Relaxed crystal structures

CaZnPH (P63mc), relaxed in r2SCAN:
{"group": "P6_3mc", "cell": {"a": 4, "c": 9.582}, "sites": [["Ca", "2b", "1/3", "2/3", 0], ["Zn", "2a", 0, 0, 0.2454], ["P", "2b", "1/3", "2/3", 0.3133], ["H", "2a", 0, 0, 0.0693]]}

Ca2NH (Fd-3m), relaxed in r2SCAN:
{"group": "Fd-3m", "origin": 2, "cell": {"a": 10.061}, "sites": [["Ca", "32e", 0.262, 0.262, 0.262], ["N", "16d", 0.5, 0.5, 0.5], ["H", "16c", 0, 0, 0]]}

SiH (P-3m1), relaxed in r2SCAN:
{"group": "P-3m1", "cell": {"a": 3.872, "c": 5.362}, "sites": [["Si", "2d", "1/3", "2/3", 0.0669], ["H", "2d", "1/3", "2/3", 0.3451]]}

LiBaHS (P4/nmm), relaxed in r2SCAN:
{"group": "P4/nmm", "origin": 2, "cell": {"a": 4.167, "c": 9.123}, "sites": [["Ba", "2c", 0.25, 0.25, 0.1762], ["Li", "2b", 0.75, 0.25, 0.5], ["S", "2c", 0.25, 0.25, 0.6482], ["H", "2a", 0.75, 0.25, 0]]}

LiBaHSe (P4/nmm), relaxed in r2SCAN:
{"group": "P4/nmm", "origin": 2, "cell": {"a": 4.306, "c": 9.295}, "sites": [["Ba", "2c", 0.25, 0.25, 0.1669], ["Li", "2b", 0.75, 0.25, 0.5], ["Se", "2c", 0.25, 0.25, 0.6571], ["H", "2a", 0.75, 0.25, 0]]}

MgAlCH (P63mc), relaxed in r2SCAN:
{"group": "P6_3mc", "cell": {"a": 3.269, "c": 9.614}, "sites": [["Mg", "2b", "1/3", "2/3", 0], ["Al", "2a", 0, 0, 0.2959], ["C", "2b", "1/3", "2/3", 0.3639], ["H", "2a", 0, 0, 0.1144]]}

CaAlCH (R-3m), relaxed in r2SCAN:
{"group": "R-3m", "cell": {"a": 3.518, "c": 28.461}, "sites": [["Ca", "6c", 0, 0, 0.3912], ["Al", "6c", 0, 0, 0.196], ["C", "6c", 0, 0, 0.1208], ["H", "6c", 0, 0, 0.307]]}

CaAlSiH (P3m1), relaxed in HSE06:
{"group": "P3m1", "cell": {"a": 4.126, "c": 4.726}, "sites": [["Ca", "1a", 0, 0, 0], ["Al", "1c", "2/3", "1/3", 0.543], ["Si", "1b", "1/3", "2/3", 0.4334], ["H", "1c", "2/3", "1/3", 0.9112]]}

LiSrHS (P4/nmm), relaxed in r2SCAN:
{"group": "P4/nmm", "origin": 2, "cell": {"a": 3.969, "c": 8.76}, "sites": [["Sr", "2c", 0.25, 0.25, 0.1642], ["Li", "2b", 0.75, 0.25, 0.5], ["S", "2c", 0.25, 0.25, 0.6632], ["H", "2a", 0.75, 0.25, 0]]}

MgBCH (Pmn21), relaxed in r2SCAN:
{"group": "Pmn2_1", "cell": {"a": 2.793, "b": 5.872, "c": 4.599}, "sites": [["Mg", "2a", 0, 0.3077, 0], ["B", "2a", 0, 0.0254, 0.3878], ["C", "2a", 0, 0.9626, 0.719], ["H", "2a", 0, 0.5351, 0.3109]]}

MgBCH (Pca21), relaxed in r2SCAN:
{"group": "Pca2_1", "cell": {"a": 5.417, "b": 5.946, "c": 4.752}, "sites": [["Mg", "4a", 0.0791, 0.3115, 0], ["B", "4a", 0.1273, 0.0049, 0.3355], ["C", "4a", 0.1238, 0.0181, 0.6679], ["H", "4a", 0.1504, 0.4863, 0.3261]]}

BaAlSiH (P3m1), relaxed in HSE06:
{"group": "P3m1", "cell": {"a": 4.312, "c": 5.211}, "sites": [["Ba", "1a", 0, 0, 0], ["Al", "1c", "2/3", "1/3", 0.5394], ["Si", "1b", "1/3", "2/3", 0.4593], ["H", "1c", "2/3", "1/3", 0.8718]]}

BaGaSiH (P3m1), relaxed in HSE06:
{"group": "P3m1", "cell": {"a": 4.282, "c": 5.213}, "sites": [["Ba", "1a", 0, 0, 0], ["Ga", "1c", "2/3", "1/3", 0.5423], ["Si", "1b", "1/3", "2/3", 0.4544], ["H", "1c", "2/3", "1/3", 0.8753]]}

MgBCH (P2/m), relaxed in r2SCAN:
{"group": "P2/m", "cell": {"a": 4.603, "b": 2.794, "c": 11.732, "beta": 90.06}, "sites": [["Mg", "1a", 0, 0, 0], ["Mg", "1c", 0, 0, 0.5], ["Mg", "2n", 0.4983, 0.5, 0.3075], ["B", "2n", 0.8843, 0.5, 0.1657], ["C", "2n", 0.2157, 0.5, 0.135], ["B", "2m", 0.3846, 0, 0.1407], ["C", "2m", 0.7158, 0, 0.1719], ["H", "2n", 0.8067, 0.5, 0.4221], ["H", "2m", 0.3102, 0, 0.3862]]}

MgBCH (P2/c), relaxed in r2SCAN:
{"group": "P2/c", "cell": {"a": 11.899, "b": 5.418, "c": 4.752, "beta": 90.03}, "sites": [["Mg", "2e", 0, 0.3325, 0.25], ["Mg", "2f", 0.5, 0.329, 0.25], ["Mg", "4g", 0.3107, 0.8297, 0.2511], ["B", "4g", 0.1573, 0.8773, 0.5875], ["B", "4g", 0.1522, 0.3768, 0.5874], ["C", "4g", 0.1643, 0.874, 0.9198], ["C", "4g", 0.1456, 0.374, 0.9199], ["H", "4g", 0.398, 0.8974, 0.5787], ["H", "4g", 0.4135, 0.3939, 0.5806]]}
